Relaxed structures: amorphous SiO2/HfO2 with an oxide layer of 50% B and 50% W

Each slab has the added oxide between SiO2 below and HfO2 above. Learned potentials melted, quenched and relaxed it. DFT then relaxed only its middle, for up to 12 steps.

A slab (B4Hf24O114Si24W4), relaxed in r2SCAN:
170
Lattice="10.5 0 0 0 10.5 0 0 0 30" pbc="T T F"
O 1.223 1.496 5.45
O 0.797 4.043 5.443
O 8.543 4.627 5.419
O 10.306 6.548 5.441
O 3.434 2.932 5.734
O 5.775 4.204 5.679
O 0.224 9.252 5.778
Si 10.056 5 5.923
Si 1.808 2.898 6.059
Si 1.114 0.074 6.231
Si 7.151 4.893 6.243
O 6.842 6.506 6.275
O 2.092 7.518 6.271
Si 0.482 7.724 6.323
O 2.669 10.062 6.284
Si 4.738 3.371 6.637
O 4.549 8.046 6.581
Si 3.081 8.616 6.918
Si 5.918 7.465 7.212
O 5.706 2.26 7.407
O 0.391 0.531 7.599
O 10.038 4.964 7.554
O 1.788 3.089 7.696
O 7.397 4.171 7.689
O 6.677 8.809 7.694
O 8.363 1.619 7.784
O 4.088 4.281 7.833
O 0.072 7.45 7.898
Si 7.131 2.637 8.174
Si 9.507 0.617 8.407
O 5.611 6.534 8.504
O 2.691 8.867 8.484
O 8.942 9.605 8.511
Si 2.647 4.184 8.569
O 1.87 5.605 8.558
Si 0.286 5.98 8.579
Si 7.537 9.067 9.039
O 4.305 0.546 9.093
Si 3.138 9.978 9.601
O 6.856 2.575 9.747
O 9.668 0.938 9.946
Si 6.462 6.486 9.919
O 7.535 7.702 9.886
O 6.774 10.169 9.928
O 2.945 3.768 10.086
O 10.211 5.921 10.098
Si 5.278 0.072 10.349
O 1.954 0.352 10.29
O 9.722 3.405 10.468
O 7.397 5.269 10.566
O 4.21 9.372 10.738
Si 9.535 1.95 11.15
Si 10.156 4.755 11.232
O 5.455 6.355 11.23
Si 6.644 2.325 11.324
O 5.532 1.161 11.517
Si 2.582 3.863 11.657
Si 1.757 0.983 11.806
O 1.128 4.523 11.835
O 8.11 1.935 11.938
Si 6.433 5.195 11.93
O 6.03 3.634 12.045
O 0.261 1.537 12.095
O 2.675 2.304 12.132
O 3.496 4.933 12.468
O 9.249 4.862 12.585
O 2.099 10.228 12.718
O 2.714 7.641 12.844
Si 3.381 6.271 13.399
O 6.901 5.588 13.464
Si 2.055 8.911 13.637
O 4.839 6.585 13.977
O 0.586 8.478 14.16
W 9.019 4.235 14.378
O 10.409 0.202 14.541
B 6.053 6.17 14.452
O 2.427 5.877 14.658
O 10.399 3.181 14.79
B 10.222 9.374 14.798
O 3.01 9.362 14.893
O 7.683 3.145 14.969
O 9.171 5.543 15.43
B 3.238 0.054 15.466
O 2.464 1.175 15.516
O 6.743 0.557 15.699
O 6.406 6.283 15.729
O 9.261 8.932 15.676
O 5.733 8.912 15.751
B 5.675 10.22 15.853
Hf 0.438 1.45 15.984
O 4.427 0.318 16.169
O 3.566 4.061 16.334
W 2.777 5.634 16.463
O 9.014 1.28 16.648
W 7.199 2.113 16.707
O 5.509 2.616 16.681
O 3.869 7.046 16.802
O 1.091 5.417 16.909
O 0.74 10.138 16.995
Hf 5.902 7.582 17.21
Hf 3.502 2.172 17.257
O 7.974 3.802 17.406
Hf 9.04 9.747 17.445
O 1.449 2.748 17.455
O 7.13 9.28 17.977
O 7.059 1.367 18.359
O 7.293 6.359 18.394
O 2.881 0.524 18.567
O 2.858 5.387 18.632
O 10.021 5.748 18.799
O 10.069 0.58 18.886
Hf 1.087 4.309 18.857
W 8.237 4.758 18.915
O 9.933 8.558 18.936
Hf 1.231 9.854 18.925
O 3.981 2.806 19.036
O 4.927 7.533 19.105
O 9.589 3.459 19.494
O 1.806 8.108 19.839
O 6.965 4.177 19.914
Hf 6.754 10.459 19.927
Hf 3.256 6.675 20.096
O 1.482 2.861 20.237
Hf 3.191 1.578 20.311
Hf 10.325 7.076 20.264
Hf 10.154 1.755 20.412
Hf 6.537 6.821 20.359
O 7.117 8.635 20.441
O 4.926 0.433 20.723
O 1.346 5.709 20.724
O 1.36 0.39 20.784
O 8.379 0.65 20.846
O 8.497 6.049 20.75
O 4.863 5.779 20.918
O 3.144 1.723 22.475
O 6.649 1.724 22.476
O 10.137 1.727 22.481
O 3.153 6.978 22.481
O 6.648 6.976 22.485
O 10.147 6.979 22.489
O 3.148 4.45 22.666
O 6.647 4.449 22.675
O 10.145 4.453 22.679
O 3.144 9.698 22.674
O 6.647 9.696 22.677
O 10.143 9.698 22.681
Hf 1.394 0.316 22.964
Hf 4.896 0.312 22.958
Hf 8.393 0.316 22.965
Hf 1.398 5.569 22.965
Hf 4.898 5.567 22.963
Hf 8.395 5.568 22.971
Hf 3.146 2.981 24.057
Hf 6.644 2.976 24.062
Hf 10.144 2.98 24.065
Hf 3.146 8.229 24.068
Hf 6.645 8.229 24.071
Hf 10.145 8.232 24.075
O 1.393 1.688 24.432
O 4.896 1.684 24.427
O 8.391 1.685 24.438
O 1.404 6.937 24.44
O 4.897 6.934 24.441
O 8.394 6.936 24.447
O 1.399 4.129 24.487
O 4.893 4.126 24.488
O 8.393 4.127 24.495
O 1.395 9.38 24.495
O 4.895 9.378 24.491
O 8.393 9.38 24.499

A slab (B4Hf24O114Si24W4), relaxed in r2SCAN:
170
Lattice="10.5 0 0 0 10.5 0 0 0 30" pbc="T T F"
O 5.078 5.465 5.406
O 4.267 8.167 5.353
O 4.216 2.88 5.481
O 3.462 0.288 5.595
O 9.48 2.924 5.793
O 6.843 3.628 5.845
O 1.594 2.156 5.875
Si 5.203 6.975 6.032
O 1.657 8.867 5.992
Si 5.261 3.991 6.106
O 6.788 7.422 6.134
Si 3.259 9.254 6.103
O 10.28 0.239 6.228
Si 3.172 1.799 6.152
O 8.656 5.58 6.315
Si 0.085 1.847 6.424
Si 8.335 3.964 6.42
O 9.494 8.159 6.364
Si 0.212 9.227 6.715
Si 8.275 7.118 6.796
O 4.516 6.729 7.471
O 4.916 3.97 7.718
O 3.715 9.208 7.673
O 3.427 1.845 7.763
O 0.013 2.103 8.025
O 8.313 3.641 8
O 0.502 9.185 8.333
O 8.092 7.309 8.416
Si 3.869 7.798 8.471
Si 4.4 2.756 8.691
Si 9.313 2.744 8.894
O 2.362 7.375 8.899
O 5.733 1.923 9.086
O 8.313 1.515 9.325
Si 1.003 8.059 9.375
O 10.423 6.859 9.554
Si 8.838 7.066 9.794
O 4.679 7.91 9.85
O 3.716 3.344 10.064
Si 6.933 1.514 10.165
O 10.037 3.386 10.156
O 8.117 5.841 10.561
O 8.665 8.425 10.683
O 1.174 8.895 10.736
O 6.488 0.074 10.752
O 10.45 0.836 11.083
Si 0.098 2.459 11.366
O 1.656 2.672 11.536
Si 4.682 7.755 11.459
O 7.337 2.303 11.562
Si 3.103 3.339 11.589
Si 0.64 10.022 11.725
O 6.011 6.903 11.796
Si 7.385 6.096 11.989
O 3.348 7.157 12.112
O 4.802 9.207 12.136
O 2.848 4.737 12.318
Si 8.633 8.518 12.297
Si 6.115 10.113 12.259
O 4.04 2.441 12.547
O 9.701 2.91 12.617
O 1.885 10.479 12.617
O 7.06 4.725 12.694
O 10.025 9.273 12.733
O 8.5 6.986 12.841
O 7.335 9.241 12.853
Si 8.241 2.253 12.954
Si 2.89 6.081 13.237
O 5.8 0.76 13.332
O 8.655 0.827 13.568
Si 4.466 1.537 13.805
O 1.411 6.598 13.809
B 6.95 4.257 13.988
B 2.177 10.454 13.963
O 7.488 3.019 14.178
O 3.373 0.47 14.334
O 3.952 5.91 14.429
O 9.871 5.01 14.617
O 1.27 9.997 14.841
Hf 9.815 10.385 14.845
O 6.37 4.973 14.957
W 10.431 6.565 15.05
O 4.764 2.42 15.126
O 9.548 8.308 15.196
O 0.032 1.801 15.399
B 0.754 2.73 15.826
W 5.08 5.881 16.082
O 5.626 7.496 16.127
O 1.499 3.64 16.263
B 4.927 1.857 16.37
O 8.776 6.357 16.436
O 0.957 6.468 16.481
O 8.693 10.465 16.497
O 6.046 1.151 16.665
O 3.521 5.783 17.035
O 3.92 2.031 17.272
O 8.04 2.723 17.342
Hf 8.532 8.238 17.288
O 6.119 5.128 17.462
W 7.637 1.003 17.717
Hf 8.105 4.922 17.707
Hf 1.759 5.093 17.817
O 6.986 9.398 17.928
O 10.261 4.57 18.235
O 10.103 8.806 18.248
O 2.874 3.666 18.762
O 8.092 6.913 18.842
O 4.067 0.18 19.016
O 1.55 1.103 19.044
W 3.225 1.739 19.017
O 9.027 0.775 19.056
O 4.512 7.792 19.197
O 6.589 1 19.258
Hf 5.562 9.385 19.478
O 8.104 4.257 19.581
Hf 0.31 9.951 19.653
O 1.653 5.662 19.777
Hf 10.161 4.337 20.24
O 1.687 8.753 20.235
O 3.794 2.376 20.643
O 7.153 9.236 20.735
Hf 2.821 4.271 20.794
Hf 3.292 7.753 20.767
Hf 7.962 0.807 20.899
O 1.148 3.31 20.949
Hf 7.957 7.298 20.854
O 9.63 9.782 21.241
O 9.102 2.645 21.263
Hf 7.205 3.979 21.31
O 9.527 5.945 21.308
O 6.676 5.958 21.251
O 4.455 9.266 21.318
O 6.493 2.212 21.426
O 3.933 5.875 21.364
O 3.027 0.696 22.988
O 8.277 0.694 22.989
O 3.027 4.194 22.99
O 8.275 4.196 22.99
O 3.027 7.696 22.988
O 8.277 7.691 22.988
O 0.307 0.692 23.188
O 5.555 0.696 23.189
O 0.305 4.19 23.189
O 5.555 4.198 23.188
O 0.305 7.693 23.186
O 5.556 7.696 23.186
Hf 4.444 2.446 23.473
Hf 9.694 2.441 23.474
Hf 4.444 5.947 23.473
Hf 9.694 5.942 23.473
Hf 4.444 9.445 23.473
Hf 9.695 9.444 23.473
Hf 1.783 0.691 24.576
Hf 7.03 0.694 24.576
Hf 1.781 4.19 24.576
Hf 7.029 4.196 24.577
Hf 1.78 7.691 24.575
Hf 7.032 7.694 24.575
O 3.078 2.443 24.946
O 8.325 2.443 24.945
O 3.078 5.945 24.947
O 8.329 5.947 24.948
O 3.078 9.443 24.946
O 8.327 9.447 24.945
O 0.637 2.441 25.001
O 5.884 2.448 25.001
O 0.638 5.942 24.998
O 5.887 5.948 25
O 0.637 9.442 25
O 5.886 9.444 25

A slab (B4Hf24O114Si24W4), relaxed in r2SCAN:
170
Lattice="10.5 0 0 0 10.5 0 0 0 30" pbc="T T F"
O 6.141 0.869 5.343
O 5.346 5.989 5.521
O 4.824 8.987 5.463
O 8.602 1.873 5.629
O 6.362 3.542 5.569
O 3.577 0.885 5.963
Si 7.016 2.098 5.969
Si 4.957 0.007 6.071
O 0.947 1.643 6.103
O 10.083 3.88 6.092
Si 5.143 7.518 6.13
O 1.465 5.712 6.197
O 9.335 6.486 6.153
Si 9.977 2.309 6.438
Si 5.979 4.816 6.499
Si 10.425 5.354 6.649
O 6.708 7.78 6.611
Si 2.174 0.802 6.783
O 1.809 9.721 6.755
Si 7.979 6.825 7.029
O 3.753 7.246 6.994
O 7.331 5.355 7.218
Si 2.366 6.455 7.348
O 6.782 2.084 7.582
O 5.356 10.391 7.668
O 5.014 4.557 7.779
O 1.222 7.476 7.893
O 9.706 1.882 7.985
Si 1.21 9.049 8.103
O 10.347 5.186 8.264
O 8.545 7.534 8.349
Si 6.513 0.741 8.439
O 2.41 1.189 8.379
O 10.334 9.829 8.378
O 2.702 5.34 8.475
O 7.905 10.429 8.458
Si 9.359 0.531 8.819
Si 4.13 4.897 9.096
O 2.179 9.299 9.371
Si 2.549 0.318 9.772
Si 0.248 5.472 9.82
O 6.218 1.225 9.931
Si 8.187 7.048 9.881
O 4.091 3.575 10.008
O 4.509 6.19 10.006
O 6.972 6.01 10.2
O 9.469 0.939 10.385
O 0.651 4.015 10.414
O 9.416 6.175 10.43
O 3.963 0.224 10.505
O 1.315 6.478 10.635
O 7.835 8.433 10.656
O 1.523 0.862 10.877
Si 5.309 0.78 11.179
Si 5.657 6.11 11.155
Si 0.076 1.012 11.572
Si 4.234 3.51 11.637
O 4.955 2.108 12.049
Si 1.087 3.729 11.963
O 5.205 4.789 12.03
Si 6.935 8.702 11.994
O 6.077 10.084 11.971
O 5.893 7.432 12.079
O 2.695 3.508 12.164
Si 1.079 6.602 12.248
O 0.212 2.423 12.383
O 10.227 10.308 12.586
O 10.481 7.693 12.726
O 0.69 5.095 12.783
O 2.506 6.993 12.97
O 8.058 8.78 13.168
Si 9.668 8.976 13.314
O 3.315 4.936 14.51
O 6.764 2.163 14.583
W 3.13 6.877 14.736
O 4.719 7.441 14.711
O 10.01 9.192 14.888
O 1.714 1.183 15.237
O 3.973 1.908 15.276
O 2.201 8.314 15.323
B 2.615 2.146 15.497
B 2.735 4.615 15.708
W 5.7 2.171 15.909
O 2.272 3.377 16.023
Hf 1.286 9.969 16.119
O 8.158 8.451 16.235
B 9.499 8.961 16.273
O 2.595 5.77 16.475
O 5.838 3.737 16.763
O 6.139 6.398 16.764
O 0.03 7.993 16.846
O 6.187 0.873 17.02
O 9.835 10.177 17.005
O 9.648 2.938 17.074
O 9.835 5.806 17.304
W 6.883 7.875 17.408
O 2.689 10.169 17.367
B 0.171 6.889 17.589
O 5.51 8.949 17.741
W 9.602 4.197 18.202
Hf 5.822 4.967 18.451
O 7.779 4.181 18.561
O 4.054 3.921 18.688
O 1.033 6.777 18.668
O 7.887 9.195 18.747
O 0.936 4.1 18.763
O 7.307 6.767 18.851
Hf 6.154 0.157 19.045
O 0.783 1.355 18.992
O 4.358 6.42 18.981
O 4.316 1.081 19.1
O 7.847 1.312 19.055
Hf 9.579 0.034 19.209
Hf 2.589 5.293 19.193
O 0.758 9.363 19.151
Hf 2.435 0.084 19.264
O 9.53 3.713 20.14
O 6.004 3.847 20.276
Hf 4.279 2.671 20.414
O 2.891 9.025 20.403
O 5.932 9.12 20.393
Hf 0.836 2.699 20.477
Hf 7.722 2.725 20.472
Hf 4.447 7.746 20.527
Hf 0.714 7.886 20.484
Hf 7.826 7.893 20.526
O 2.565 3.881 20.688
O 9.444 9.172 20.74
O 6.085 1.37 20.914
O 2.466 6.54 20.876
O 9.553 6.674 20.866
O 2.524 1.373 20.951
O 9.595 1.361 20.961
O 6.124 6.64 21.059
O 0.808 2.518 22.599
O 4.302 2.521 22.597
O 7.81 2.518 22.596
O 0.807 7.767 22.594
O 4.302 7.77 22.594
O 7.81 7.768 22.591
O 0.813 5.24 22.79
O 4.31 5.244 22.789
O 7.812 5.242 22.784
O 0.811 10.491 22.789
O 4.31 10.495 22.788
O 7.811 10.493 22.79
Hf 2.56 1.112 23.081
Hf 6.061 1.11 23.08
Hf 9.562 1.109 23.081
Hf 2.56 6.361 23.08
Hf 6.062 6.359 23.075
Hf 9.563 6.359 23.077
Hf 0.811 3.774 24.183
Hf 4.31 3.777 24.18
Hf 7.812 3.776 24.177
Hf 0.81 9.023 24.179
Hf 4.309 9.026 24.178
Hf 7.811 9.022 24.177
O 6.06 2.485 24.548
O 2.558 7.734 24.549
O 6.06 7.733 24.543
O 9.56 7.731 24.546
O 2.559 2.485 24.553
O 9.561 2.482 24.552
O 2.563 4.927 24.61
O 6.064 4.925 24.604
O 9.56 4.925 24.606
O 2.562 10.176 24.608
O 6.06 10.174 24.607
O 9.561 10.172 24.608

A slab (B4Hf24O114Si24W4), relaxed in r2SCAN:
170
Lattice="10.5 0 0 0 10.5 0 0 0 30" pbc="T T F"
O 1.266 4.502 5.409
O 0.423 7.21 5.517
O 9.204 5.132 5.586
O 2.024 1.841 5.734
O 6.231 4.824 5.774
O 7.524 7.031 5.843
O 1.295 9.807 5.802
O 6.347 9.361 5.924
Si 0.225 5.643 5.973
O 9.134 9.117 5.957
O 3.734 3.728 6.118
Si 2.143 3.384 6.238
Si 7.704 5.474 6.18
Si 0.193 8.676 6.242
O 3.873 10.435 6.326
Si 7.675 8.526 6.404
Si 2.305 0.413 6.468
Si 4.957 4.532 6.802
Si 5.14 9.681 6.999
O 4.251 5.845 7.441
O 0.579 5.734 7.567
O 7.866 5.01 7.729
O 4.654 8.32 7.738
O 1.551 3.405 7.78
O 0.396 8.59 7.834
O 5.615 3.677 8.019
O 7.579 8.41 8.03
O 2.048 0.667 8.051
O 5.914 10.472 8.201
O 7.849 2.363 8.468
Si 7.139 3.821 8.548
Si 4.088 7.032 8.528
Si 1.022 4.642 8.692
O 2.556 7.418 8.878
Si 7.001 9.549 9.024
O 10.346 1.254 9.121
Si 1.189 8.236 9.182
Si 1.303 0.618 9.463
Si 8.792 1.504 9.516
O 10.029 4.793 9.536
O 8.122 0.04 9.601
O 5.13 6.61 9.646
O 0.2 7.248 9.899
O 1.97 4.654 10.032
O 8.022 6.617 9.97
O 1.335 9.592 10.006
O 7.049 4.177 10.134
Si 9.57 6.2 10.272
O 6.475 8.663 10.319
Si 6.49 7.026 10.421
O 2.136 1.374 10.614
O 8.876 2.214 10.958
Si 1.689 4.426 11.663
Si 6.917 4.58 11.69
O 6.204 6.052 11.711
O 9.72 6.465 11.887
O 0.152 3.936 11.982
Si 2.017 1.675 12.211
Si 9.786 2.577 12.251
O 2.576 3.204 12.27
O 2.059 5.792 12.419
O 6.511 3.241 12.515
O 0.439 1.486 12.576
O 8.191 4.939 12.65
B 8.855 6.106 12.838
O 1.122 8.39 12.972
O 2.82 0.76 13.266
O 8.7 2.553 13.456
B 7.393 2.922 13.568
O 3.873 7.372 13.573
W 1.967 7.157 13.765
O 6.412 7.713 13.765
O 4.909 9.843 13.81
O 8.652 6.913 13.932
B 7.619 7.676 14.344
Si 4.99 8.288 14.286
Si 3.97 0.54 14.364
O 4.751 1.93 14.545
O 6.856 2.979 14.821
O 0.838 6.142 14.839
B 5.511 2.95 14.996
O 2.145 3.533 15.266
O 2.281 8.064 15.451
O 7.808 8.456 15.476
O 4.887 3.986 15.684
O 3.567 0.072 15.893
O 4.908 8.284 15.93
W 3.23 3.846 16.524
O 10.199 8.526 16.526
Hf 1.12 7.081 16.652
Si 4.533 9.602 16.802
O 5.974 10.379 16.998
W 8.55 7.878 17.05
O 2.688 5.496 17.156
O 8.572 0.984 17.383
O 9.671 6.357 17.43
O 7.175 6.67 17.358
O 3.127 2.387 17.515
O 6.517 2.801 17.567
W 6.842 1.183 18.012
O 3.897 9.461 18.298
O 8.355 9.016 18.459
O 1.621 7.366 18.622
O 0.964 1.956 18.781
O 4.534 4.423 18.799
Hf 6.345 5.519 18.942
O 1.06 10.004 18.872
Hf 2.788 0.835 18.973
O 8.117 4.314 18.991
Hf 9.883 0.712 19.058
O 4.93 1.33 19.113
O 0.994 4.819 19.141
O 4.866 6.958 19.293
Hf 9.614 5.678 19.403
Hf 2.968 5.882 19.352
O 7.74 1.084 19.64
O 7.703 6.712 19.927
Hf 1.177 8.561 20.308
Hf 4.454 8.652 20.341
Hf 1.053 3.26 20.421
O 10.037 7.366 20.441
O 2.81 2.105 20.521
Hf 4.686 3.027 20.467
Hf 8.182 8.522 20.512
O 9.812 2.081 20.577
Hf 7.95 3.014 20.613
O 6.249 4.626 20.818
O 2.842 7.387 20.771
O 6.317 9.303 20.761
O 9.787 9.877 20.781
O 2.891 9.957 20.753
O 2.865 4.597 20.91
O 9.773 4.517 21.014
O 6.27 2.164 21.189
O 1.073 3.468 22.565
O 4.577 3.459 22.568
O 8.073 3.463 22.565
O 1.068 8.714 22.565
O 4.575 8.71 22.57
O 8.065 8.713 22.568
O 1.074 0.738 22.766
O 4.574 0.735 22.773
O 8.072 0.738 22.769
O 1.072 5.99 22.751
O 4.571 5.984 22.758
O 8.069 5.988 22.755
Hf 2.819 4.871 23.049
Hf 6.321 4.869 23.049
Hf 9.82 4.873 23.043
Hf 2.821 10.124 23.061
Hf 6.322 10.121 23.062
Hf 9.821 10.124 23.054
Hf 1.07 7.454 24.144
Hf 4.572 7.452 24.149
Hf 8.07 7.452 24.147
Hf 1.074 2.21 24.151
Hf 4.575 2.206 24.155
Hf 8.075 2.209 24.153
O 2.821 3.497 24.52
O 6.325 3.496 24.523
O 9.823 3.499 24.516
O 2.816 8.742 24.523
O 6.319 8.74 24.528
O 9.816 8.743 24.519
O 2.823 1.058 24.587
O 6.325 1.056 24.59
O 9.825 1.058 24.582
O 2.818 6.302 24.575
O 6.32 6.3 24.575
O 9.821 6.303 24.57

A slab (B4Hf24O114Si24W4), relaxed in r2SCAN:
170
Lattice="10.5 0 0 0 10.5 0 0 0 30" pbc="T T F"
O 4.432 2.27 5.365
O 1.666 3.479 5.482
O 6.175 0.134 5.65
O 9.395 3.806 5.709
O 7.003 2.709 5.783
O 8.606 9.774 6.034
Si 5.783 1.675 6.092
Si 3.135 2.977 6.098
O 7.207 5.324 6.325
O 6.801 7.912 6.307
Si 0.353 3.848 6.433
Si 7.929 3.869 6.436
O 0.163 8.031 6.357
Si 7.053 9.508 6.476
O 0.58 0.2 6.59
O 3.737 4.37 6.663
O 2.503 6.864 6.81
Si 10.016 9.482 6.773
O 0.433 5.36 7.05
O 2.725 1.775 7.103
Si 6.63 6.561 7.212
Si 0.928 6.899 7.263
Si 3.577 5.791 7.409
O 5.041 6.431 7.5
Si 1.262 1.297 7.593
O 0.365 2.667 7.58
O 5.627 1.62 7.726
O 8.175 3.65 8.022
O 6.676 9.743 8.049
O 9.646 9.429 8.341
O 7.392 6.573 8.656
Si 6.426 0.661 8.784
O 2.892 5.455 8.84
O 0.65 7.372 8.818
O 1.536 0.612 9.022
O 7.923 1.244 9.047
Si 7.975 2.819 9.438
Si 10.286 8.548 9.539
O 9.385 5.506 9.782
Si 8.233 6.6 10.011
O 5.713 0.311 10.138
Si 3.531 4.921 10.231
O 5.033 5.508 10.199
O 3.297 3.268 10.345
O 0.942 4.042 10.342
O 9.013 7.971 10.349
O 6.643 3.074 10.4
O 9.147 3.052 10.519
Si 1.703 0.125 10.554
O 0.732 9.336 10.604
O 3.283 0.057 10.809
Si 9.945 4.423 10.8
Si 1.872 2.971 11.081
O 1.183 1.504 11.319
O 7.328 6.165 11.258
Si 4.761 0.313 11.412
Si 5.791 5.854 11.607
O 3.014 5.422 11.705
Si 6.143 2.957 11.972
O 5.015 1.77 12.112
O 9.88 4.985 12.301
O 5.144 9.544 12.338
O 5.643 4.445 12.419
O 5.218 7.149 12.351
B 4.523 8.315 12.479
O 1.899 3.319 12.674
O 3.179 8.256 12.686
O 1.778 10.194 12.943
O 7.292 2.627 13.069
Si 2.465 4.824 13.119
B 10.429 5.842 13.245
B 2.385 9.093 13.431
O 1.267 5.795 13.522
Hf 0.924 1.355 13.816
O 9.737 2.38 13.813
O 9.688 6.694 13.959
O 3.35 4.47 14.41
W 8.156 2.871 14.731
O 2.25 8.757 14.756
O 10.387 0.065 14.975
O 2.103 2.18 15.071
O 8.584 4.517 15.223
O 7.248 7.234 15.268
O 4.993 8.821 15.355
O 7.532 9.825 15.524
O 6.631 2.673 15.733
Si 2.72 3.568 15.665
Hf 8.998 6.521 15.788
Si 6.512 8.556 15.847
O 8.794 1.738 16.101
O 1.44 4.436 16.189
W 3.219 8.923 16.337
W 9.24 10.235 16.368
O 9.517 8.411 16.577
O 3.508 0.048 16.767
O 3.795 3.292 16.791
O 0.242 6.243 17.11
B 1.325 5.404 17.151
O 4.018 7.555 17.274
O 6.618 8.306 17.48
O 1.766 8.598 17.48
O 10.316 0.153 17.747
Hf 7.161 1.991 17.662
O 7.934 0.095 17.917
O 8.307 6.213 17.862
O 2.244 5.546 18.15
O 5.479 0.991 18.376
Hf 4.033 2.48 18.562
O 6.056 3.419 18.577
O 2.26 1.642 18.727
Hf 0.292 7.874 18.651
O 8.82 2.3 18.824
O 5.756 6.204 18.789
W 7.391 7.318 18.919
Hf 4.345 7.688 19.193
O 8.823 8.506 19.297
Hf 9.242 0.179 19.603
O 3.597 9.467 19.707
O 0.557 9.527 19.843
O 6.045 8.61 19.851
O 3.874 3.96 19.965
O 0.457 4.18 20.042
Hf 2.101 0.298 20.088
Hf 2.122 5.151 20.1
Hf 5.58 0.031 20.153
Hf 5.854 4.697 20.159
O 0.833 6.812 20.209
Hf 9.332 3.262 20.461
O 7.43 0.789 20.565
O 0.11 1.448 20.638
O 3.748 6.502 20.629
O 7.416 6.473 20.569
O 4.006 1.282 20.65
O 7.47 3.801 20.75
O 2.141 5.21 22.268
O 5.64 5.213 22.266
O 9.15 5.211 22.268
O 2.142 10.46 22.267
O 5.644 10.464 22.267
O 9.15 10.46 22.268
O 2.142 2.488 22.463
O 5.639 2.491 22.46
O 9.139 2.488 22.465
O 2.138 7.738 22.467
O 5.638 7.74 22.463
O 9.136 7.737 22.466
Hf 0.39 1.375 22.751
Hf 3.89 1.377 22.75
Hf 7.388 1.379 22.752
Hf 0.388 6.625 22.753
Hf 3.888 6.628 22.752
Hf 7.387 6.627 22.753
Hf 2.142 3.962 23.852
Hf 5.639 3.963 23.851
Hf 9.143 3.962 23.852
Hf 2.139 9.213 23.853
Hf 5.639 9.213 23.852
Hf 9.139 9.211 23.852
O 0.391 0.005 24.225
O 3.889 0.007 24.223
O 7.391 0.007 24.222
O 0.392 5.256 24.227
O 3.889 5.258 24.225
O 7.39 5.256 24.222
O 0.391 2.816 24.274
O 3.891 2.816 24.277
O 7.387 2.817 24.276
O 0.387 8.065 24.277
O 3.89 8.067 24.278
O 7.385 8.066 24.28
